Relaxed structures: Fm-3m LaBi(100) on Fm-3m K2O(110)

4 cells of LaBi(100) on 3 of K2O(110), with [001] along [001]; the film is strained by +1.3% and −4.5% in the plane and +0.5% along its normal. The learned potential PET-MAD placed the film on the substrate, for up to three pairs of terminations. DFT then relaxed up to 6 Å on each side of the interface, with the rest of the substrate held and the rest of the film rigid, and the same atoms of each slab alone.

The interface (16 Bi, 54 K, 16 La and 27 O atoms), relaxed in r2SCAN+rVV10:
113
Lattice="0 6.3315 0 -13.4311 0 0 0 0 44.8" pbc="T T F"
K -11.191 1.493 6.756
K -6.715 1.493 6.756
K -2.237 1.493 6.756
K -11.189 4.839 6.754
K -6.712 4.839 6.754
K -2.235 4.839 6.754
O -8.957 6.33 7.033
O -4.48 6.33 7.033
O -0.002 6.33 7.033
O -11.197 3.165 8.947
O -6.72 3.165 8.947
O -2.243 3.165 8.947
K -8.956 1.598 9.08
K -4.479 1.598 9.08
K -0.002 1.598 9.08
K -8.953 4.733 9.084
K -4.476 4.733 9.084
K 0.001 4.733 9.084
O -8.954 0 11.296
O -4.477 0 11.296
O 0 0 11.296
K -11.193 1.583 11.296
K -6.716 1.583 11.296
K -2.239 1.583 11.296
K -11.193 4.749 11.296
K -6.716 4.749 11.296
K -2.239 4.749 11.296
K -8.954 1.583 13.534
K -4.477 1.583 13.534
K 0 1.583 13.534
O -11.193 3.166 13.534
O -6.716 3.166 13.534
O -2.239 3.166 13.534
K -8.954 4.749 13.534
K -4.477 4.749 13.534
K 0 4.749 13.534
O -8.954 0 15.772
O -4.477 0 15.772
O 0 0 15.772
K -11.193 1.583 15.772
K -6.716 1.583 15.772
K -2.239 1.583 15.772
K -11.193 4.749 15.772
K -6.716 4.749 15.772
K -2.239 4.749 15.772
K -8.954 1.583 18.011
K -4.477 1.583 18.011
K 0 1.583 18.011
O -11.193 3.166 18.011
O -6.716 3.166 18.011
O -2.239 3.166 18.011
K -8.954 4.749 18.011
K -4.477 4.749 18.011
K 0 4.749 18.011
O -8.954 6.329 20.049
K -11.22 1.574 20.153
K -6.686 4.75 20.152
O -0.062 0.051 20.325
K -6.547 1.553 20.296
K -11.354 4.773 20.289
O -4.414 6.271 20.322
K -2.335 1.591 20.396
K -2.148 4.731 20.396
K -8.947 1.659 22.069
K -8.959 4.66 22.066
O -11.28 3.172 22.448
K -13.29 1.557 22.463
O -6.626 3.148 22.453
K -4.63 4.783 22.475
O -2.229 3.166 22.923
K -4.475 1.66 23.116
K -13.419 4.687 23.076
O -8.957 6.322 23.848
K -10.748 1.606 24.684
K -7.199 1.557 24.709
K -10.712 4.749 24.71
K -7.166 4.7 24.686
K -1.353 1.722 25.136
K -3.07 4.644 25.116
O -12.774 0.044 25.245
O -5.136 6.261 25.239
La -5.442 0.035 27.38
La -12.466 6.263 27.386
Bi -8.954 6.314 27.684
Bi -12.356 3.107 27.846
Bi -5.553 3.192 27.841
Bi -2.239 6.319 28.081
La -8.955 3.148 28.278
La -2.242 3.152 28.443
La -12.304 3.142 31.316
La -5.608 3.152 31.316
La -8.956 6.313 31.324
Bi -8.956 3.147 31.426
Bi -12.303 6.308 31.36
Bi -5.608 6.319 31.36
La -2.241 6.314 31.426
Bi -2.241 3.148 31.519
Bi -12.317 3.147 34.686
La -8.953 3.146 34.731
Bi -5.601 3.147 34.686
La -2.237 3.146 34.731
La -12.311 6.312 34.731
Bi -8.959 6.313 34.686
La -5.595 6.312 34.731
Bi -2.244 6.313 34.686
La -12.314 3.152 37.903
La -5.598 3.152 37.903
La -8.956 6.318 37.903
La -2.24 6.318 37.903
Bi -8.956 3.152 38.041
Bi -2.24 3.152 38.041
Bi -12.314 6.317 38.041
Bi -5.598 6.317 38.041

The strained slab of Fm-3m LaBi(100) alone (16 Bi and 16 La atoms), relaxed in r2SCAN+rVV10:
32
Lattice="0 6.3315 0 -13.4311 0 0 0 0 23.04" pbc="T T F"
Bi -12.318 3.136 6.48
Bi -5.602 3.136 6.48
Bi -8.96 6.302 6.48
Bi -2.245 6.302 6.48
La -8.96 3.136 6.644
La -2.244 3.136 6.644
La -12.318 6.301 6.644
La -5.602 6.301 6.644
La -12.317 3.134 9.855
Bi -8.96 3.134 9.892
La -5.602 3.134 9.855
Bi -2.245 3.134 9.892
Bi -12.319 6.3 9.892
La -8.962 6.3 9.855
Bi -5.603 6.3 9.892
La -2.245 6.3 9.855
Bi -12.322 3.133 13.168
La -8.958 3.132 13.212
Bi -5.606 3.133 13.168
La -2.242 3.132 13.212
La -12.315 6.298 13.212
Bi -8.964 6.298 13.168
La -5.6 6.298 13.212
Bi -2.248 6.298 13.168
La -12.318 3.138 16.385
La -5.603 3.138 16.385
La -8.961 6.304 16.385
La -2.245 6.304 16.385
Bi -8.961 3.137 16.522
Bi -2.245 3.137 16.522
Bi -12.318 6.303 16.522
Bi -5.603 6.303 16.522
